Relaxed point defects in RbTlGaAlS4 (C2/c)

Each is one defect in a periodic cell, named by the atoms that it adds and removes. Nearby atoms may have rearranged, and its site needn't be the most stable one. Unless it was free, the lattice is the bulk crystal's, which may come from another functional.

Ga in place of one Rb atom (Al8Ga9Rb7S32Tl8, charge +1, atomic moments summing to 0.6 μB), loosely relaxed in r2SCAN:
64
Lattice="0 -10.4187 0 -10.4241 0 0.0218 2.6277 0 -15.231" pbc="T T T"
S -3.412 -8.363 -14.009
S -0.662 -5.886 -14.009
S 2.084 -3.431 -14.022
S -5.862 -0.68 -13.994
Rb 1.929 -8.471 -13.717
Tl -5.788 -5.854 -13.596
Rb -3.263 -3.227 -13.641
Tl -0.632 -0.672 -13.395
Al -4.534 -9.823 -12.727
Al 0.621 -4.557 -12.75
Ga -1.981 -7.185 -12.645
Ga -7.16 -2.008 -12.633
S -0.632 -3.261 -11.457
S -0.582 -8.483 -11.407
S -5.869 -8.439 -11.392
S -8.408 -5.862 -11.373
S -3.24 -5.756 -11.365
S -3.224 -0.619 -11.412
S 1.963 -0.587 -11.449
S -5.766 -3.271 -11.318
Al -1.915 -9.753 -10.109
Ga -4.407 -7.196 -10.126
Al -7.178 -4.446 -10.093
Ga 0.678 -1.937 -10.136
Ga -7.626 -7.635 -9.917
Tl -0.742 -6.206 -9.156
Rb -3.089 -3.115 -9.182
Tl -6.221 -0.758 -9.121
S -6.071 -6.081 -8.85
S -0.665 -0.67 -8.797
S -3.148 -8.434 -8.724
S -8.41 -3.199 -8.72
S 0.706 -7.091 -6.522
S -4.588 -1.957 -6.466
S -7.137 -9.768 -6.413
S -1.957 -4.585 -6.412
Rb -4.589 -7.207 -5.974
Rb 0.631 -1.964 -6.019
Tl -2.012 -9.843 -5.745
Tl -7.261 -4.613 -5.681
Ga -8.499 -8.442 -5.128
Al -0.611 -5.891 -5.127
Ga -3.307 -3.262 -5.094
Al -5.852 -0.682 -5.095
S 0.648 -9.827 -3.86
S -4.569 -9.796 -3.782
S -7.147 -7.165 -3.779
S -1.966 -7.156 -3.85
S -4.575 -4.633 -3.789
S 0.644 -4.571 -3.795
S -1.942 -1.965 -3.799
S -7.196 -1.94 -3.793
Ga -0.626 -8.458 -2.557
Al -8.502 -5.906 -2.487
Ga -5.837 -3.234 -2.501
Al -3.282 -0.7 -2.496
Tl -7.272 -9.701 -1.868
Tl -2.04 -4.511 -1.869
Rb -4.538 -7.23 -1.567
Rb -9.779 -1.986 -1.559
S -1.942 -9.8 -1.232
S -7.177 -4.591 -1.2
S -9.731 -7.213 -1.13
S -4.502 -1.996 -1.118

Ga in place of one Tl atom (Al8Ga9Rb8S32Tl7, charge +2), loosely relaxed in r2SCAN:
64
Lattice="0 -10.4187 0 -10.4241 0 0.0218 2.6277 0 -15.231" pbc="T T T"
S -3.134 -8.608 -14.187
S 1.862 -3.177 -14.188
S -0.611 -5.871 -14.053
S -5.822 -0.657 -14.047
Rb 1.982 -8.417 -13.74
Rb -3.293 -3.27 -13.717
Tl -0.532 -0.754 -13.732
Al -4.463 -9.766 -12.825
Ga -1.934 -7.264 -12.836
Al 0.697 -4.514 -12.829
Ga -7.204 -1.975 -12.816
Ga -5.832 -5.877 -11.678
S -5.804 -8.32 -11.543
S -3.395 -5.884 -11.542
S -8.292 -5.825 -11.494
S -5.858 -3.43 -11.492
S -0.628 -8.404 -11.382
S -0.612 -3.392 -11.409
S -8.368 -0.634 -11.417
S -3.371 -0.612 -11.346
Al -1.918 -9.795 -10.177
Ga 0.664 -1.95 -10.215
Ga -4.31 -7.403 -10.048
Al -7.316 -4.394 -10.011
Rb -8.442 -8.48 -9.219
Rb -3.143 -3.175 -9.22
Tl -0.833 -6.063 -9.067
S -5.84 -5.871 -9.069
Tl -6.062 -0.855 -9.024
S -0.617 -0.646 -8.867
S -8.444 -3.133 -8.668
S -3.068 -8.503 -8.646
S 0.633 -7.117 -6.551
S -4.563 -1.905 -6.511
S -7.121 -9.752 -6.443
S -1.955 -4.559 -6.441
Rb -4.611 -7.134 -6.01
Rb 0.576 -1.933 -5.992
Tl -1.958 -9.764 -5.675
Tl -7.154 -4.492 -5.671
Ga -8.503 -8.419 -5.139
Al -0.623 -5.868 -5.143
Ga -3.288 -3.21 -5.114
Al -5.822 -0.651 -5.113
S 0.655 -9.775 -3.854
S -1.964 -7.136 -3.861
S 0.663 -4.551 -3.855
S -7.181 -1.922 -3.856
S -4.555 -9.743 -3.821
S -7.168 -7.13 -3.828
S -4.562 -4.572 -3.829
S -1.948 -1.935 -3.797
Ga -0.606 -8.405 -2.528
Al -8.491 -5.864 -2.5
Ga -5.846 -3.211 -2.518
Al -3.292 -0.658 -2.512
Tl -7.216 -9.683 -1.871
Tl -1.904 -4.58 -1.889
Rb -4.554 -7.128 -1.64
Rb -9.713 -1.965 -1.634
S -1.956 -9.769 -1.23
S -7.172 -4.544 -1.228
S -9.747 -7.13 -1.141
S -4.56 -1.907 -1.136

Ga in place of one Tl atom (Al8Ga9Rb8S32Tl7, charge +1, atomic moments summing to 0.6 μB), loosely relaxed in r2SCAN:
64
Lattice="0 -10.4187 0 -10.4241 0 0.0218 2.6277 0 -15.231" pbc="T T T"
S -3.145 -8.568 -14.134
S 1.895 -3.177 -14.13
S -0.607 -5.852 -14.024
S -5.827 -0.627 -14.014
Rb 1.958 -8.424 -13.727
Rb -3.285 -3.244 -13.714
Tl -0.571 -0.73 -13.506
Al -4.478 -9.735 -12.76
Ga -1.95 -7.21 -12.763
Al 0.711 -4.514 -12.77
Ga -7.18 -1.961 -12.74
Ga -5.84 -5.873 -12.508
S -5.831 -8.305 -11.555
S -8.278 -5.829 -11.508
S -3.385 -5.817 -11.548
S -5.824 -3.397 -11.488
S -0.613 -8.424 -11.377
S -0.623 -3.339 -11.405
S -8.404 -0.592 -11.4
S -3.314 -0.613 -11.355
Ga 0.688 -1.959 -10.175
Al -1.944 -9.751 -10.138
Ga -4.489 -7.192 -10.054
Al -7.163 -4.517 -10.034
Rb -8.382 -8.411 -9.227
Rb -3.15 -3.184 -9.224
Tl -0.922 -6.15 -9.113
Tl -6.12 -0.932 -9.107
S -5.824 -5.836 -8.776
S -0.616 -0.627 -8.84
S -3.147 -8.408 -8.726
S -8.372 -3.184 -8.73
S 0.653 -7.109 -6.532
S -4.548 -1.895 -6.494
S -7.131 -9.763 -6.433
S -1.928 -4.562 -6.434
Rb -4.579 -7.191 -5.984
Rb 0.621 -1.974 -6.025
Tl -2.008 -9.808 -5.736
Tl -7.179 -4.545 -5.72
Ga -8.505 -8.437 -5.128
Al -0.618 -5.876 -5.118
Ga -3.282 -3.228 -5.126
Al -5.829 -0.653 -5.096
S 0.642 -9.823 -3.882
S -1.967 -7.146 -3.852
S -4.56 -4.606 -3.854
S -4.551 -9.77 -3.788
S -7.145 -7.142 -3.832
S 0.653 -4.559 -3.819
S -7.172 -1.93 -3.839
S -1.924 -1.939 -3.821
Ga -0.606 -8.43 -2.559
Al -8.488 -5.886 -2.511
Ga -5.841 -3.24 -2.539
Al -3.268 -0.68 -2.507
Tl -7.363 -9.544 -1.797
Tl -2.066 -4.425 -1.843
Rb -4.519 -7.169 -1.61
Rb -9.695 -1.987 -1.599
S -1.921 -9.79 -1.245
S -7.151 -4.59 -1.233
S -4.465 -2.027 -1.158
S -9.677 -7.225 -1.147

Al in place of one S atom (Al9Ga8Rb8S31Tl8, charge +1), relaxed in r2SCAN:
64
Lattice="0 -10.4187 0 -10.4241 0 0.0218 2.6277 0 -15.231" pbc="T T T"
S 2.052 -3.457 -14.354
S -5.452 -0.964 -14.381
S -3.24 -8.584 -14.055
S -0.699 -5.805 -13.902
Tl -6.11 -5.542 -13.781
Rb 1.816 -8.344 -13.694
Rb -3.151 -3.392 -13.575
Tl -0.895 -0.432 -13.562
Ga -7.368 -1.679 -13.318
Al -4.511 -10.008 -12.852
Al 0.74 -4.448 -12.754
Ga -2.033 -7.217 -12.644
S -6.137 -9.106 -11.474
S -3.582 -6.017 -11.497
S -8.394 -5.808 -11.476
S -0.392 -2.995 -11.489
S -3.178 -0.763 -11.472
S -0.65 -8.483 -11.34
S -6.075 -2.883 -11.106
Al -7.371 -0.93 -11.027
Ga -4.778 -7.419 -10.192
Al -1.976 -9.833 -10.132
Al -7.253 -4.502 -10.03
Ga 0.931 -1.783 -9.949
Tl -0.378 -5.512 -9.401
Rb -3.275 -3.382 -9.258
Rb -8.592 -8.461 -9.104
S -6.039 -6.049 -8.872
S -3.422 -8.656 -8.812
S -0.695 -0.654 -8.749
Tl -5.477 -0.409 -8.705
S -8.644 -3.518 -8.555
S 0.579 -7.151 -6.477
S -7.145 -9.772 -6.36
S -1.947 -4.567 -6.412
S -4.646 -2.012 -6.425
Rb -4.544 -7.125 -6.03
Rb 0.617 -1.95 -5.981
Tl -1.808 -9.598 -5.774
Tl -7.15 -4.512 -5.753
Ga -8.482 -8.371 -5.085
Al -0.634 -5.855 -5.088
Ga -3.251 -3.247 -5.077
Al -5.828 -0.655 -5.034
S -9.76 -9.757 -3.806
S -4.522 -9.744 -3.8
S -7.111 -7.103 -3.813
S -1.97 -7.118 -3.787
S -9.753 -4.556 -3.789
S -4.561 -4.581 -3.78
S -7.177 -1.907 -3.762
S -1.929 -1.92 -3.808
Ga -0.618 -8.414 -2.504
Al -8.461 -5.869 -2.505
Ga -5.822 -3.198 -2.477
Al -3.261 -0.655 -2.504
Tl -7.19 -9.681 -1.774
Tl -2.11 -4.426 -1.811
Rb -9.763 -1.966 -1.745
Rb -4.536 -7.167 -1.544
S -1.921 -9.785 -1.205
S -7.147 -4.572 -1.191
S -9.663 -7.191 -1.116
S -4.467 -1.962 -1.108

Al in place of one S atom (Al9Ga8Rb8S31Tl8, charge +3), relaxed in r2SCAN:
64
Lattice="0 -10.4187 0 -10.4241 0 0.0218 2.6277 0 -15.231" pbc="T T T"
S 1.739 -3.121 -14.086
S -3.299 -8.529 -14.037
S -0.692 -5.85 -13.996
S -5.996 -0.592 -13.961
Tl -5.543 -6.256 -13.85
Tl -0.95 -0.419 -13.873
Rb 1.87 -8.427 -13.699
Rb -3.234 -3.318 -13.666
Ga -7.229 -2.047 -12.841
Ga -1.973 -7.203 -12.678
Al 0.623 -4.543 -12.712
Al -4.582 -9.798 -12.646
S 1.923 -5.902 -11.473
S -5.981 -8.547 -11.427
S -0.647 -8.502 -11.365
S -3.268 -5.866 -11.361
S -0.664 -3.24 -11.401
S -3.309 -0.742 -11.405
S -5.931 -3.194 -11.278
Ga 0.675 -1.845 -10.299
Al -1.975 -9.842 -10.18
Ga -4.627 -7.225 -10.182
Al -7.21 -4.75 -10.103
Al -7.203 -1.755 -10.036
Tl -0.655 -5.875 -9.407
Rb -8.526 -8.497 -9.185
Rb -3.231 -3.303 -9.165
S -0.566 -0.606 -8.87
S -3.404 -8.674 -8.768
S -5.88 -5.933 -8.791
Tl -5.34 -0.111 -8.839
S -8.304 -3.244 -8.735
S -7.139 -9.742 -6.454
S 0.636 -7.076 -6.55
S -4.626 -1.899 -6.542
S -1.932 -4.526 -6.449
Rb -4.54 -7.093 -5.976
Rb 0.606 -1.947 -6.019
Tl -1.894 -9.68 -5.71
Tl -7.181 -4.548 -5.689
Ga -8.502 -8.349 -5.147
Al -0.618 -5.836 -5.144
Ga -3.256 -3.178 -5.148
Al -5.851 -0.636 -5.118
S -9.753 -9.748 -3.846
S -4.576 -9.725 -3.837
S -7.152 -7.11 -3.806
S -1.963 -7.099 -3.845
S -4.55 -4.516 -3.833
S 0.645 -4.516 -3.83
S -7.202 -1.892 -3.836
S -1.946 -1.881 -3.83
Ga -0.616 -8.401 -2.551
Al -8.505 -5.846 -2.519
Ga -5.851 -3.184 -2.531
Al -3.297 -0.63 -2.541
Tl -7.151 -9.757 -1.925
Tl -1.929 -4.552 -1.915
Rb -4.551 -7.13 -1.615
Rb -9.781 -1.921 -1.613
S -1.969 -9.742 -1.249
S -7.185 -4.534 -1.22
S -9.771 -7.101 -1.132
S -4.574 -1.872 -1.149

Al in place of one S atom (Al9Ga8Rb8S31Tl8, charge +5), relaxed in r2SCAN:
64
Lattice="0 -10.4187 0 -10.4241 0 0.0218 2.6277 0 -15.231" pbc="T T T"
S 1.962 -3.32 -14.191
S -3.418 -8.401 -14.077
S -0.601 -5.883 -14.066
S -5.879 -0.564 -14.007
Rb 1.936 -8.452 -13.653
Rb -3.208 -3.351 -13.629
Tl -5.844 -5.904 -13.356
Tl -0.504 -0.789 -13.387
Al 0.726 -4.571 -12.771
Ga -1.884 -7.212 -12.715
Ga -7.187 -2.112 -12.735
Al -4.57 -9.715 -12.62
S -0.602 -8.567 -11.477
S -3.223 -5.889 -11.457
S -0.609 -3.272 -11.51
S -8.408 -0.651 -11.507
S -3.261 -0.689 -11.485
S -5.914 -8.455 -11.388
S -8.44 -5.885 -11.438
S -5.791 -3.315 -11.447
Al -1.978 -9.796 -10.197
Ga 0.742 -1.995 -10.2
Ga -4.513 -7.196 -10.118
Al -7.164 -4.557 -10.149
Tl -0.578 -5.819 -9.646
Tl -5.84 -0.724 -9.577
Rb -3.138 -3.273 -9.362
Rb -8.445 -8.506 -9.28
S -0.616 -0.657 -8.902
S -3.255 -8.576 -8.775
S -5.854 -5.847 -8.818
S -8.417 -3.273 -8.775
S -4.796 -2.228 -6.768
S 0.524 -6.983 -6.664
Tl -1.64 -9.454 -6.487
S -1.998 -4.611 -6.5
Tl -7.075 -4.364 -6.289
Rb -4.493 -7.058 -6.116
Rb 0.38 -2.123 -6.124
Ga -3.483 -3.482 -5.309
Al -0.731 -5.797 -5.11
Ga -8.956 -7.937 -4.984
Al -4.861 -1.055 -4.924
S -2.661 -1.538 -4.237
S -6.93 -1.623 -4.033
S -9.449 -9.837 -3.922
S -1.919 -7.281 -3.918
S 0.658 -4.553 -3.875
S -4.826 -9.494 -3.806
S -7.191 -7.31 -3.816
S -4.647 -4.598 -3.765
Al -7.115 -9.771 -3.313
Ga -0.589 -8.44 -2.528
Al -8.513 -5.815 -2.496
Ga -5.869 -3.148 -2.537
Al -3.435 -0.461 -2.415
Rb -9.857 -1.957 -1.623
Rb -4.645 -6.988 -1.507
Tl -1.635 -4.957 -1.45
S -1.845 -9.838 -1.281
S -7.253 -4.427 -1.277
S -9.701 -7.186 -1.159
S -4.733 -1.726 -1.094
Tl -6.892 -10.116 -0.702

Al in place of one S atom (Al9Ga8Rb8S31Tl8, charge -1), relaxed in r2SCAN:
64
Lattice="0 -10.4187 0 -10.4241 0 0.0218 2.6277 0 -15.231" pbc="T T T"
S 2.346 -3.75 -14.285
S -5.572 -0.768 -14.069
S -3.35 -8.269 -13.99
S -0.646 -5.79 -13.958
Tl -1.093 -0.265 -13.781
Rb 1.869 -8.24 -13.69
Rb -3.155 -3.237 -13.59
Tl -5.87 -5.805 -13.409
Al 0.838 -4.499 -12.79
Ga -7.144 -2.043 -12.787
Al -4.507 -9.751 -12.709
Ga -1.978 -7.074 -12.599
Al 1.199 -0.898 -12.197
S -0.252 -2.858 -11.715
S -5.912 -8.543 -11.416
S -3.209 -0.586 -11.357
S -0.636 -8.393 -11.302
S 1.902 -5.837 -11.327
S -3.273 -5.749 -11.299
S -5.772 -3.354 -11.322
Ga -4.596 -7.199 -10.096
Al -1.951 -9.722 -10.029
Al -7.199 -4.54 -10.044
Ga 1.033 -1.563 -9.841
Tl -6.188 -0.955 -9.553
Tl -0.848 -6.068 -9.306
Rb -8.412 -8.434 -9.171
Rb -3.03 -3.107 -9.22
S -3.196 -8.375 -8.71
S -5.942 -5.925 -8.749
S -8.419 -3.308 -8.581
S -0.752 -0.605 -8.607
S 0.552 -7.232 -6.454
S -4.647 -2.027 -6.476
S -7.177 -9.829 -6.407
S -1.946 -4.603 -6.402
Rb -4.614 -7.239 -5.989
Rb 0.593 -2.047 -5.959
Tl -1.821 -9.635 -5.87
Tl -6.977 -4.395 -5.918
Ga -8.485 -8.478 -5.092
Al -0.64 -5.895 -5.07
Ga -3.29 -3.266 -5.104
Al -5.855 -0.702 -5.091
S -9.764 -9.849 -3.792
S -4.584 -9.801 -3.8
S -7.146 -7.177 -3.804
S -1.987 -7.148 -3.776
S -4.555 -4.659 -3.825
S 0.64 -4.589 -3.775
S -7.202 -1.968 -3.804
S -1.94 -1.965 -3.817
Ga -0.627 -8.471 -2.532
Al -8.473 -5.908 -2.503
Ga -5.846 -3.291 -2.543
Al -3.286 -0.701 -2.537
Tl -7.274 -9.65 -1.701
Tl -2.028 -4.454 -1.734
Rb -4.537 -7.186 -1.549
Rb -9.726 -1.966 -1.549
S -1.97 -9.804 -1.228
S -7.148 -4.617 -1.195
S -4.481 -2.064 -1.194
S -9.657 -7.274 -1.147

Al in place of one S atom (Al9Ga8Rb8S31Tl8, charge -3), relaxed in r2SCAN:
64
Lattice="0 -10.4187 0 -10.4241 0 0.0218 2.6277 0 -15.231" pbc="T T T"
S 1.931 -3.353 -14.162
S -3.257 -8.383 -14.118
S -5.681 -0.65 -14.104
S -0.604 -5.892 -14.043
Rb 1.917 -8.255 -13.761
Rb -3.213 -3.103 -13.639
Tl -5.853 -5.775 -13.335
Tl -0.265 -0.89 -13.282
Al -4.457 -9.734 -12.765
Ga -1.974 -7.153 -12.674
Al 0.691 -4.553 -12.733
Ga -7.312 -1.805 -12.572
S -5.787 -8.439 -11.474
S -3.304 -5.727 -11.482
S -5.797 -3.37 -11.473
S -3.173 -0.587 -11.451
S -0.594 -8.41 -11.364
S -8.397 -5.858 -11.437
S -0.708 -3.481 -11.372
Al 1.83 -0.163 -11.339
Ga -4.469 -7.161 -10.164
Ga 0.739 -1.978 -10.19
Al -1.926 -9.753 -10.091
Al -7.137 -4.524 -10.112
Tl -6.343 -0.795 -9.555
Tl -0.76 -5.884 -9.49
Rb -3.328 -3.085 -9.227
Rb -8.248 -8.087 -9.027
S -3.108 -8.334 -8.763
S -5.778 -5.83 -8.811
S -0.856 -0.739 -8.69
S -8.464 -3.473 -8.645
S -7.145 -9.812 -6.384
S 0.547 -7.269 -6.408
S -1.944 -4.602 -6.388
S -4.574 -2.005 -6.414
Tl -1.837 -9.727 -6.07
Rb 0.612 -2.035 -6.071
Rb -4.553 -7.239 -6.027
Tl -7.062 -4.475 -5.938
Al -0.645 -5.903 -5.063
Ga -3.264 -3.27 -5.051
Al -5.83 -0.703 -5.075
Ga -8.48 -8.509 -5.044
S 0.655 -9.897 -3.815
S -4.553 -9.803 -3.792
S -7.111 -7.167 -3.832
S -1.988 -7.15 -3.776
S -4.557 -4.685 -3.826
S -9.741 -4.585 -3.809
S -7.21 -1.989 -3.849
S -1.892 -1.991 -3.76
Ga -0.636 -8.505 -2.568
Ga -5.837 -3.279 -2.579
Al -8.454 -5.912 -2.547
Al -3.262 -0.702 -2.528
Rb -4.503 -7.232 -1.597
Tl -2.174 -4.332 -1.491
Rb -9.682 -2.051 -1.532
Tl -7.31 -9.626 -1.449
S -1.948 -9.818 -1.215
S -9.647 -7.277 -1.205
S -7.149 -4.608 -1.233
S -4.504 -2.046 -1.201

Al in place of one S atom (Al9Ga8Rb8S31Tl8, charge +2, atomic moments summing to 0.5 μB), loosely relaxed in r2SCAN:
64
Lattice="0 -10.4187 0 -10.4241 0 0.0218 2.6277 0 -15.231" pbc="T T T"
S -3.381 -8.57 -14.063
S -0.708 -5.883 -14.117
S 1.808 -3.187 -14.093
Tl -5.586 -6.228 -13.756
S -6.17 -0.57 -13.778
Tl -0.955 -0.458 -13.8
Rb 1.912 -8.436 -13.714
Rb -3.423 -3.183 -13.656
Ga -1.998 -7.21 -12.783
Al 0.591 -4.57 -12.809
Al -4.651 -9.793 -12.592
Ga -7.587 -1.894 -12.551
S -0.579 -8.479 -11.542
S 1.906 -5.908 -11.522
S -3.251 -5.788 -11.505
S -0.73 -3.281 -11.52
S -3.289 -0.663 -11.353
S -5.921 -8.466 -11.33
S -5.962 -3.188 -11.277
Ga 0.748 -1.901 -10.556
Al -1.864 -9.747 -10.241
Ga -4.497 -7.138 -10.18
Al -7.208 -4.748 -10.161
Al -7.072 -1.769 -9.871
Tl -0.676 -5.923 -9.488
Rb -8.459 -8.5 -9.194
Rb -3.216 -3.263 -9.194
S -0.395 -0.582 -9.063
S -3.03 -8.352 -8.826
S -5.834 -5.876 -8.811
S -8.431 -3.279 -8.849
Tl -5.164 -10.391 -8.719
S 0.605 -7.149 -6.517
S -4.648 -2.009 -6.463
S -7.193 -9.789 -6.393
S -1.955 -4.55 -6.427
Rb 0.583 -1.956 -6.077
Rb -4.546 -7.115 -6.004
Tl -1.837 -9.636 -5.713
Tl -7.138 -4.503 -5.696
Ga -8.524 -8.4 -5.097
Al -0.627 -5.857 -5.138
Ga -3.261 -3.227 -5.079
Al -5.874 -0.69 -5.093
S -4.578 -9.763 -3.849
S 0.642 -9.8 -3.821
S -7.157 -7.129 -3.804
S -1.978 -7.126 -3.843
S -4.556 -4.586 -3.781
S 0.646 -4.532 -3.841
S -7.234 -1.935 -3.808
S -1.931 -1.912 -3.794
Ga -0.641 -8.426 -2.531
Al -8.508 -5.859 -2.525
Ga -5.856 -3.218 -2.517
Al -3.303 -0.66 -2.536
Tl -7.163 -9.779 -1.92
Tl -1.917 -4.574 -1.842
Rb -4.58 -7.186 -1.628
Rb -9.77 -1.933 -1.521
S -2 -9.757 -1.234
S -7.185 -4.569 -1.211
S -9.783 -7.112 -1.146
S -4.601 -1.882 -1.143

Al in place of one S atom (Al9Ga8Rb8S31Tl8, charge +4, atomic moments summing to 0.5 μB), relaxed in r2SCAN:
64
Lattice="0 -10.4187 0 -10.4241 0 0.0218 2.6277 0 -15.231" pbc="T T T"
S 1.972 -3.333 -14.183
S -3.384 -8.421 -14.077
S -0.585 -5.891 -14.063
S -5.862 -0.587 -14.007
Rb 1.946 -8.454 -13.661
Rb -3.208 -3.357 -13.645
Tl -5.831 -5.917 -13.378
Tl -0.498 -0.793 -13.411
Al 0.731 -4.578 -12.765
Ga -1.871 -7.211 -12.713
Ga -7.181 -2.116 -12.736
Al -4.551 -9.729 -12.634
S -0.592 -8.567 -11.464
S -3.222 -5.89 -11.465
S -0.609 -3.272 -11.517
S -8.402 -0.656 -11.505
S -3.248 -0.697 -11.479
S -5.896 -8.468 -11.397
S -8.431 -5.892 -11.43
S -5.784 -3.32 -11.444
Al -1.967 -9.8 -10.188
Ga 0.742 -2.001 -10.202
Ga -4.501 -7.202 -10.122
Al -7.156 -4.563 -10.145
Tl -0.55 -5.828 -9.58
Tl -5.814 -0.743 -9.578
Rb -3.124 -3.289 -9.348
Rb -8.409 -8.524 -9.243
S -0.61 -0.668 -8.9
S -3.249 -8.576 -8.776
S -5.841 -5.851 -8.823
S -8.415 -3.276 -8.776
S -4.793 -2.237 -6.77
S 0.547 -7.009 -6.726
Tl -1.543 -9.357 -6.459
S -1.993 -4.619 -6.491
Tl -7.101 -4.395 -6.251
Rb -4.503 -7.065 -6.108
Rb 0.368 -2.099 -6.11
Ga -3.475 -3.489 -5.307
Al -0.673 -5.846 -5.144
Al -4.868 -1.066 -4.924
Ga -9.157 -7.723 -4.727
S -2.662 -1.547 -4.227
S -6.951 -1.602 -4.055
S -9.493 -9.866 -3.866
S -1.954 -7.253 -3.911
S 0.667 -4.525 -3.892
S -4.836 -9.51 -3.823
S -7.105 -7.312 -3.793
S -4.687 -4.582 -3.779
Al -7.169 -9.706 -3.39
Ga -0.581 -8.467 -2.569
Al -8.499 -5.858 -2.555
Ga -5.921 -3.141 -2.542
Al -3.461 -0.456 -2.417
Rb -9.909 -1.942 -1.625
Rb -4.624 -6.99 -1.519
Tl -1.57 -5.01 -1.529
S -1.922 -9.794 -1.266
S -7.297 -4.416 -1.284
S -9.73 -7.167 -1.173
S -4.757 -1.736 -1.104
Tl -6.899 -10.115 -0.758

Al in place of one S atom (Al9Ga8Rb8S31Tl8, charge -2, atomic moments summing to 0.4 μB), loosely relaxed in r2SCAN:
64
Lattice="0 -10.4187 0 -10.4241 0 0.0218 2.6277 0 -15.231" pbc="T T T"
S -3.225 -8.412 -14.101
S 1.962 -3.312 -14.117
S -5.565 -0.754 -14.138
S -0.663 -5.803 -13.984
Rb 1.8 -8.109 -13.801
Rb -3.147 -3.144 -13.619
Tl -5.804 -5.84 -13.355
Tl -0.394 -0.795 -13.398
Al -4.457 -9.763 -12.773
Ga -1.982 -7.163 -12.66
Al 0.691 -4.486 -12.688
Ga -7.094 -1.906 -12.655
Al 1.866 -0.295 -11.606
S -5.854 -8.458 -11.534
S -3.291 -5.796 -11.399
S 1.962 -5.848 -11.41
S -5.746 -3.443 -11.436
S -3.239 -0.605 -11.383
S -0.646 -8.407 -11.308
S -0.628 -3.316 -11.314
Ga -4.541 -7.223 -10.132
Al -7.163 -4.547 -10.086
Ga 0.793 -1.862 -10.068
Al -1.989 -9.741 -10.049
Tl -6.292 -0.899 -9.636
Tl -0.724 -5.85 -9.458
Rb -3.265 -3.131 -9.189
Rb -8.364 -8.265 -9.093
S -5.874 -5.905 -8.793
S -3.239 -8.425 -8.704
S -0.798 -0.669 -8.674
S -8.397 -3.376 -8.614
S -7.151 -9.816 -6.393
S 0.552 -7.245 -6.423
S -1.944 -4.601 -6.386
S -4.615 -2.017 -6.423
Tl -1.806 -9.658 -5.969
Rb -4.597 -7.222 -6.007
Rb 0.593 -2.042 -6.038
Tl -7.008 -4.421 -5.939
Ga -8.472 -8.487 -5.072
Al -0.638 -5.895 -5.061
Ga -3.265 -3.259 -5.069
Al -5.842 -0.695 -5.075
S -9.761 -9.87 -3.805
S -4.554 -9.786 -3.808
S -7.115 -7.17 -3.823
S -1.986 -7.156 -3.785
S -4.543 -4.655 -3.808
S -9.756 -4.576 -3.788
S -7.218 -1.973 -3.833
S -1.902 -1.976 -3.778
Ga -0.621 -8.488 -2.559
Ga -5.849 -3.269 -2.562
Al -8.454 -5.907 -2.54
Al -3.269 -0.691 -2.537
Tl -7.251 -9.688 -1.615
Rb -4.504 -7.209 -1.585
Tl -2.13 -4.353 -1.624
Rb -9.704 -2.032 -1.539
S -1.951 -9.809 -1.228
S -9.635 -7.276 -1.198
S -7.15 -4.605 -1.225
S -4.507 -2.025 -1.213

Al in place of one Rb atom (Al9Ga8Rb7S32Tl8, charge +2), loosely relaxed in r2SCAN:
64
Lattice="0 -10.4187 0 -10.4241 0 0.0218 2.6277 0 -15.231" pbc="T T T"
S 2.124 -3.441 -14.054
S -3.424 -8.317 -14.04
S -0.63 -5.913 -14.026
S -5.886 -0.664 -14.008
Tl -5.802 -5.893 -13.871
Rb 1.914 -8.489 -13.747
Rb -3.284 -3.238 -13.621
Tl -0.618 -0.681 -13.446
Al 0.593 -4.484 -12.855
Al -4.465 -9.855 -12.838
Ga -1.954 -7.195 -12.651
Ga -7.174 -1.992 -12.632
S -0.623 -3.272 -11.467
S 1.953 -0.566 -11.478
S -0.564 -8.488 -11.426
S -3.256 -5.783 -11.394
S -3.246 -0.611 -11.421
S -5.799 -3.287 -11.335
S -5.82 -8.661 -11.188
S 1.802 -5.801 -11.185
Al -7.118 -7.132 -10.451
Ga 0.675 -1.903 -10.166
Al -1.89 -9.761 -10.137
Ga -4.245 -7.239 -10.081
Al -7.22 -4.303 -10.024
Rb -3.097 -3.12 -9.18
Tl -0.739 -6.182 -9.063
Tl -6.215 -0.762 -9.028
S -6.046 -6.043 -8.884
S -0.675 -0.679 -8.825
S -3.089 -8.474 -8.669
S -8.447 -3.121 -8.665
S 0.666 -7.136 -6.51
S -4.632 -2.005 -6.459
S -7.15 -9.797 -6.392
S -1.989 -4.615 -6.403
Rb -4.629 -7.224 -5.95
Rb 0.58 -1.951 -5.984
Tl -2.001 -9.845 -5.687
Tl -7.237 -4.585 -5.639
Ga -8.517 -8.466 -5.115
Al -0.63 -5.913 -5.122
Ga -3.327 -3.283 -5.082
Al -5.869 -0.713 -5.077
S -4.58 -9.817 -3.777
S 0.647 -9.826 -3.812
S -7.179 -7.182 -3.766
S -1.98 -7.172 -3.826
S -4.589 -4.64 -3.753
S 0.636 -4.577 -3.81
S -7.211 -1.974 -3.768
S -1.98 -1.989 -3.773
Ga -0.658 -8.487 -2.528
Al -8.52 -5.91 -2.494
Ga -5.834 -3.24 -2.466
Al -3.303 -0.714 -2.469
Tl -7.202 -9.78 -1.869
Tl -1.991 -4.571 -1.87
Rb -4.539 -7.241 -1.583
Rb -9.802 -1.974 -1.571
S -1.973 -9.813 -1.192
S -7.214 -4.606 -1.161
S -9.781 -7.175 -1.124
S -4.543 -1.977 -1.078
